Relaxed structures from a DFT study of an O vacancy in amorphous InGaZnO4 of low density (5.24 g/cm³)

They can include metastable forms and reference structures, such as a clean host or a free molecule. Learned potentials proposed many of the starting structures, and made any amorphous part.

A periodic cell (Ga24In24O95Zn24), relaxed in HSE06:
167
Lattice="13.4297 0 0 0 13.4297 0 0 0 13.4297" pbc="T T T"
In 11.49 0.225 0.035
O 4.234 2.115 0.072
In 7.861 5.441 0.094
Zn 4.32 6.002 0.128
O 8.86 9.719 0.228
O 5.444 10.101 0.247
O 7.055 1.934 0.382
O 12.579 2.496 0.781
O 11.221 7.83 0.797
O 10.018 1.637 0.918
In 9.14 7.762 1.206
Ga 9.617 11.173 1.157
O 1.986 0.1 1.261
O 1.912 2.995 1.4
O 5.106 12.849 1.635
O 3.527 5.332 1.713
Ga 4.811 10.952 1.667
In 13.114 8.126 1.789
O 12.502 13.219 1.753
O 7.908 4.134 1.876
In 0.557 1.352 2.046
O 8.515 12.364 1.993
Ga 6.761 2.713 2.065
Ga 3.537 3.53 2.147
O 3.136 10.69 2.233
In 11.215 2.812 2.317
Zn 9.296 0.584 2.413
O 1.604 7.715 2.517
O 10.718 10.597 2.457
Zn 2.86 12.588 2.609
O 5.142 2.967 2.836
O 6.223 10.721 2.839
Zn 12.382 11.582 2.867
O 7.555 1.341 3.031
O 0.005 9.856 3.009
In 6.694 12.799 2.979
O 10.784 4.659 3.068
Zn 2.042 9.476 3.228
Zn 8.913 4.799 3.313
In 2.322 5.985 3.317
O 8.826 8.145 3.272
O 12.114 7.27 3.459
O 0.418 4.925 3.636
O 12.763 2.259 3.656
O 1.734 1.54 3.893
O 10.199 1.498 3.87
O 2.92 3.936 3.923
Zn 9.725 9.814 3.873
Ga 12.128 5.532 4.028
Ga 1.144 3.282 4.267
Ga 6.566 9.767 4.311
O 6.22 7.996 4.454
O 3.012 12.547 4.473
O 12.231 12.646 4.573
Ga 11.81 0.986 4.701
Ga 7.933 7.292 4.675
O 7.939 5.461 4.77
In 12.727 8.682 4.809
Zn 8.176 1.284 4.914
Zn 4.608 3.225 4.856
O 3.357 6.51 5.009
O 8.137 10.499 5.038
O 6.748 13.118 5.022
O 2.917 9.322 5.118
Ga 2.62 0.698 5.275
Zn 4.472 8.081 5.347
O 11.023 9.744 5.37
Zn 3.611 11.123 5.54
O 6.703 2.531 5.589
O 4.216 1.499 5.683
O 5.479 10.48 5.661
O 11.858 5.515 5.854
O 0.346 10.156 5.889
O 0.58 7.493 6.03
O 0.992 3.624 6.059
O 8.677 7.871 6.239
Ga 6.864 11.628 6.178
In 12.19 11.447 6.257
In 7.458 4.219 6.416
Ga 5.817 1.024 6.452
O 11.853 1.455 6.493
Ga 1.643 8.99 6.454
O 4.747 4.359 6.602
O 8.664 0.72 6.661
In 0.33 5.508 6.75
Ga 3.58 5.788 6.66
O 1.58 0.752 6.779
In 9.456 9.797 6.821
O 9.38 3.698 7.003
Zn 10.053 1.927 7.198
O 4.593 7.325 7.242
O 10.408 11.611 7.342
O 5.87 12.761 7.33
In 0.195 2.262 7.356
Zn 10.932 4.698 7.376
O 3.081 11.626 7.422
O 7.83 10.944 7.729
O 2.149 5.696 7.81
O 7.162 5.633 7.878
O 13.07 11.982 8.041
In 8.862 6.917 8.059
O 5.74 1.805 8.21
O 12.701 4.082 8.159
O 2.121 8.873 8.196
In 8.919 12.793 8.161
Zn 4.84 3.472 8.296
Ga 5.954 6.938 8.348
Ga 4.672 11.748 8.264
In 1.518 12.728 8.265
O 10.069 8.623 8.463
Zn 12.017 13.423 8.558
O 5.256 10.108 8.836
O 10.359 0.785 8.926
Zn 1.389 7.212 8.884
O 7.349 8.037 9.017
O 0.138 1.132 9.084
O 10.244 5.766 9.104
O 13.015 6.7 9.124
In 3.742 8.792 9.462
In 7.212 10.063 9.595
Ga 5.914 0.733 9.683
In 11.327 7.705 9.71
O 7.534 13.242 9.686
O 4.607 12.783 9.796
O 4.509 4.11 9.991
O 5.096 7.077 9.998
In 12.609 4.862 10.084
O 1.777 12.604 10.339
Zn 3.637 5.743 10.509
O 2.442 7.315 10.502
Zn 10.574 1.672 10.588
O 8.741 11.06 10.746
O 11 3.594 10.804
Zn 0.64 0.759 10.901
Zn 6.915 7.285 10.938
Ga 3.377 12.062 11.033
Ga 9.8 5.068 11.122
O 3.575 10.176 11.149
O 5.861 1.589 11.29
Ga 8.269 12.821 11.334
O 8.379 6.216 11.439
O 11.38 8.951 11.384
O 11.367 6.219 11.459
O 6.444 9.141 11.478
O 12.173 1.033 11.7
O 9.193 0.944 11.797
O 0.157 4.241 11.761
In 5.004 3.411 11.92
Zn 10.149 10.309 11.893
O 1.698 1.713 12.164
O 3.274 4.816 12.254
Ga 4.694 9.224 12.305
Zn 12.284 2.956 12.367
Zn 1.955 7.672 12.353
O 9.043 3.94 12.571
Ga 11.922 7.62 12.567
O 7.055 12.365 12.594
O 3.829 12.896 12.573
In 1.735 3.67 12.898
O 5.927 5.041 12.922
O 3.799 7.77 12.915
Zn 7.198 10.43 12.915
In 5.686 0.418 13.145
Ga 8.718 2.206 13.082
O 0.252 7.752 13.143
O 10.452 11.888 13.081
Ga 2.849 0.866 13.295

A periodic cell (Ga24In24O95Zn24), relaxed in r2SCAN:
167
Lattice="13.4297 0 0 0 13.4297 0 0 0 13.4297" pbc="T T T"
Zn 4.275 5.964 0.046
O 4.199 2.072 0.115
In 7.738 5.183 0.165
O 5.413 10.064 0.216
O 8.901 9.734 0.332
O 7.002 1.796 0.403
O 12.48 2.46 0.629
O 11.425 8.208 0.662
O 9.962 1.539 0.952
Ga 9.642 11.229 1.214
O 1.933 0.104 1.25
O 1.825 3.051 1.338
O 8.556 6.483 1.534
O 3.574 5.324 1.68
In 9.659 8.168 1.686
In 13.286 8.258 1.659
Ga 4.781 10.877 1.659
O 5.064 12.781 1.67
O 12.441 13.247 1.783
O 7.919 3.885 1.899
In 0.497 1.391 1.997
Ga 6.692 2.573 2.098
Ga 3.503 3.503 2.061
In 11.097 2.888 2.195
O 3.096 10.699 2.215
O 8.533 12.287 2.182
Zn 9.26 0.56 2.478
O 1.682 7.797 2.539
O 10.712 10.532 2.534
Zn 2.893 12.617 2.561
O 5.057 2.861 2.829
O 6.193 10.619 2.842
O 10.784 4.77 2.883
Zn 12.382 11.653 2.894
Zn 8.845 5.176 2.981
O 0.038 9.968 2.991
O 7.477 1.215 3.071
In 6.633 12.706 3.066
In 2.434 6.042 3.301
O 12.073 7.404 3.264
Zn 2.064 9.544 3.319
O 0.483 5.019 3.512
O 12.691 2.364 3.554
O 8.915 8.43 3.612
O 1.687 1.58 3.842
Ga 12.171 5.627 3.753
O 10.088 1.612 3.882
O 2.919 3.959 3.876
Zn 9.693 10.206 4.125
Ga 1.12 3.344 4.175
Ga 6.63 9.709 4.325
O 3.001 12.572 4.439
Ga 11.714 1.181 4.692
O 8.075 5.515 4.73
O 6.365 7.968 4.738
In 12.675 8.781 4.711
O 12.101 12.809 4.651
Zn 4.53 3.161 4.815
Zn 8.18 1.287 4.919
Ga 8.125 7.344 4.889
O 3.463 6.598 5.016
O 8.077 10.614 5.093
O 6.675 13.095 5.119
Ga 2.549 0.719 5.232
O 2.925 9.369 5.154
O 6.659 2.479 5.529
Zn 4.536 8.204 5.494
O 11.03 9.82 5.519
Zn 3.633 11.178 5.526
O 11.91 5.541 5.576
O 4.15 1.478 5.744
O 5.454 10.423 5.674
O 0.35 10.263 5.823
O 0.515 7.583 5.939
O 0.981 3.652 5.978
In 7.293 4.264 6.203
Ga 6.871 11.535 6.254
In 12.203 11.539 6.306
Ga 5.791 0.935 6.432
O 11.669 2.06 6.369
Ga 1.594 9.057 6.437
O 4.785 4.364 6.534
O 8.963 7.668 6.516
Zn 11.186 4.123 6.564
In 0.348 5.577 6.598
O 1.421 0.739 6.681
O 8.657 0.796 6.704
Ga 3.635 5.831 6.66
O 9.329 4.012 7.14
In 9.732 9.597 7.247
Zn 9.857 2.08 7.417
In 0.181 2.355 7.369
O 4.636 7.354 7.369
O 3.111 11.666 7.41
O 5.944 12.681 7.435
O 10.468 11.611 7.517
O 2.131 5.769 7.721
O 7.931 10.803 7.785
O 7.051 5.477 7.875
O 12.666 4.245 8.016
In 9.007 6.195 8.001
O 13.079 11.995 8.125
O 5.754 1.743 8.185
Zn 4.931 3.457 8.239
O 2.071 8.881 8.17
In 1.538 12.781 8.249
In 8.892 12.771 8.16
Ga 4.691 11.655 8.299
Ga 6.1 6.967 8.401
O 5.317 9.997 8.785
Zn 12.005 13.373 8.762
O 10.352 0.825 8.911
Zn 1.286 7.221 8.863
O 0.126 1.163 9.045
O 7.621 7.879 9.068
O 12.914 6.941 9.314
In 11.182 8.135 9.318
In 3.772 8.683 9.351
O 10.262 6.038 9.574
In 7.263 9.942 9.632
Ga 5.917 0.661 9.668
O 7.558 13.193 9.724
O 4.63 12.695 9.824
O 4.521 4.047 9.936
In 12.36 5.026 9.986
O 5.22 7.038 10.047
O 1.778 12.64 10.326
Zn 3.695 5.69 10.44
O 2.505 7.234 10.377
Zn 10.476 1.694 10.608
O 10.888 3.584 10.74
O 8.799 10.975 10.789
Zn 0.619 0.803 10.877
Zn 7.014 7.229 11.004
Ga 3.35 12.012 11.027
O 3.579 10.125 11.071
O 5.804 1.499 11.287
O 11.264 8.838 11.293
O 0.173 4.07 11.397
Ga 9.827 5.125 11.385
Ga 8.291 12.713 11.369
O 6.5 9.108 11.497
O 12.144 0.98 11.596
O 9.193 0.855 11.826
O 8.358 6.213 11.797
In 4.902 3.311 11.892
O 11.45 5.894 11.95
Zn 10.154 10.206 12.024
O 1.709 1.698 12.127
Zn 12.218 3.004 12.209
O 3.213 4.787 12.186
Zn 1.998 7.604 12.21
Ga 4.709 9.191 12.233
Ga 11.97 7.563 12.448
O 9.042 3.806 12.631
O 3.782 12.827 12.594
O 7.085 12.279 12.654
In 1.604 3.686 12.79
O 3.816 7.728 12.832
O 5.828 4.906 12.919
O 0.332 7.722 13.022
Zn 7.218 10.339 12.992
In 5.653 0.312 13.149
Ga 8.664 2.09 13.121
O 10.475 11.874 13.124
Ga 2.815 0.839 13.279
In 11.492 0.266 13.427

A periodic cell (Ga24In24O95Zn24), relaxed in HSE06:
167
Lattice="13.4297 0 0 0 13.4297 0 0 0 13.4297" pbc="T T T"
In 11.519 0.261 0.019
O 4.226 2.038 0.05
In 7.718 5.163 0.142
Zn 4.266 5.958 0.058
O 5.425 10.045 0.219
O 8.897 9.755 0.336
O 7.017 1.772 0.41
O 12.506 2.473 0.658
O 11.394 8.168 0.701
O 9.989 1.559 0.935
Ga 9.646 11.242 1.221
O 1.956 0.13 1.264
O 1.863 3.051 1.324
O 8.517 6.471 1.502
In 9.587 8.157 1.636
Ga 4.793 10.883 1.646
O 3.568 5.356 1.71
In 13.26 8.261 1.683
O 5.079 12.779 1.659
O 12.485 13.254 1.779
O 7.887 3.889 1.88
In 0.521 1.407 2.006
Ga 6.675 2.572 2.087
Ga 3.488 3.548 2.105
O 8.512 12.329 2.118
In 11.127 2.88 2.209
O 3.114 10.699 2.213
Zn 9.232 0.601 2.446
O 1.664 7.797 2.531
O 10.701 10.594 2.561
Zn 2.903 12.61 2.562
O 5.047 2.882 2.821
O 6.192 10.63 2.837
O 10.787 4.754 2.885
Zn 12.382 11.667 2.907
Zn 8.839 5.167 2.954
O 0.026 9.959 3.004
O 7.46 1.227 3.076
In 6.643 12.71 3.05
In 2.407 6.059 3.309
O 12.111 7.392 3.298
Zn 2.063 9.543 3.3
O 0.478 5.006 3.505
O 12.694 2.348 3.565
O 8.942 8.396 3.591
Ga 12.17 5.616 3.764
O 1.684 1.6 3.859
O 10.097 1.599 3.874
O 2.908 3.979 3.899
Zn 9.702 10.162 4.139
Ga 1.117 3.354 4.2
Ga 6.61 9.721 4.32
O 2.964 12.57 4.447
Ga 11.713 1.174 4.7
O 8.083 5.518 4.718
O 6.37 7.977 4.717
In 12.678 8.773 4.731
O 12.11 12.808 4.682
Zn 4.529 3.181 4.832
Zn 8.178 1.268 4.921
Ga 8.126 7.346 4.88
O 3.433 6.596 5.018
O 8.065 10.614 5.063
O 6.682 13.093 5.104
Ga 2.554 0.725 5.234
O 2.915 9.364 5.154
Zn 4.53 8.183 5.476
O 11.032 9.799 5.544
Zn 3.618 11.175 5.528
O 6.689 2.485 5.564
O 11.921 5.521 5.584
O 4.173 1.466 5.704
O 5.452 10.434 5.665
O 0.337 10.244 5.841
O 0.964 3.665 5.996
O 0.503 7.578 5.967
In 7.373 4.252 6.2
Ga 6.88 11.532 6.237
In 12.201 11.522 6.314
Ga 5.794 0.93 6.422
O 11.685 2.052 6.378
Ga 1.593 9.045 6.44
O 4.734 4.355 6.548
O 8.961 7.669 6.511
Zn 11.197 4.117 6.59
In 0.333 5.579 6.626
O 8.704 0.748 6.688
O 1.476 0.782 6.72
Ga 3.61 5.827 6.659
O 9.342 3.991 7.15
O 4.633 7.34 7.347
In 9.763 9.574 7.282
Zn 9.869 2.052 7.417
In 0.189 2.361 7.38
O 3.119 11.672 7.416
O 5.95 12.671 7.414
O 10.493 11.578 7.556
O 2.112 5.782 7.727
O 7.058 5.483 7.838
O 7.948 10.791 7.773
O 12.674 4.242 8.044
In 8.983 6.235 8.016
O 13.102 12.024 8.095
O 5.729 1.726 8.174
Zn 4.897 3.435 8.235
O 2.084 8.88 8.171
In 8.916 12.748 8.152
In 1.554 12.786 8.241
Ga 4.703 11.655 8.29
Ga 6.081 6.949 8.383
O 5.312 9.997 8.791
Zn 12.021 13.38 8.765
O 10.356 0.81 8.924
Zn 1.282 7.234 8.882
O 0.122 1.179 9.052
O 7.598 7.869 9.053
O 12.904 6.929 9.317
In 11.183 8.114 9.352
In 3.768 8.688 9.359
O 10.245 6.039 9.564
In 7.26 9.932 9.611
Ga 5.923 0.658 9.656
O 7.567 13.196 9.688
O 4.64 12.69 9.815
O 4.499 4.042 9.935
In 12.364 5.022 10.007
O 5.205 7.035 10.024
O 1.79 12.638 10.308
O 2.499 7.254 10.394
Zn 3.682 5.693 10.454
Zn 10.482 1.691 10.618
O 10.895 3.591 10.758
O 8.778 10.978 10.786
Zn 0.625 0.796 10.875
Zn 7.003 7.23 10.991
Ga 3.358 12.008 11.016
O 3.586 10.121 11.072
O 5.833 1.507 11.264
O 11.265 8.85 11.308
Ga 8.267 12.726 11.341
O 0.168 4.1 11.441
Ga 9.822 5.126 11.383
O 6.493 9.108 11.479
O 12.144 0.987 11.626
O 9.178 0.851 11.817
O 8.337 6.193 11.78
In 4.908 3.307 11.87
O 11.434 5.924 11.933
Zn 10.167 10.249 12.008
O 1.703 1.691 12.135
Zn 12.227 3.006 12.232
O 3.214 4.777 12.194
Zn 1.985 7.648 12.226
Ga 4.711 9.187 12.237
Ga 11.957 7.578 12.473
O 9.022 3.8 12.614
O 7.056 12.284 12.61
O 3.781 12.818 12.581
In 1.622 3.671 12.785
O 3.814 7.729 12.833
O 5.815 4.896 12.906
O 0.312 7.771 13.042
Zn 7.216 10.353 12.965
In 5.652 0.322 13.125
Ga 8.667 2.085 13.114
O 10.513 11.874 13.145
Ga 2.824 0.832 13.271
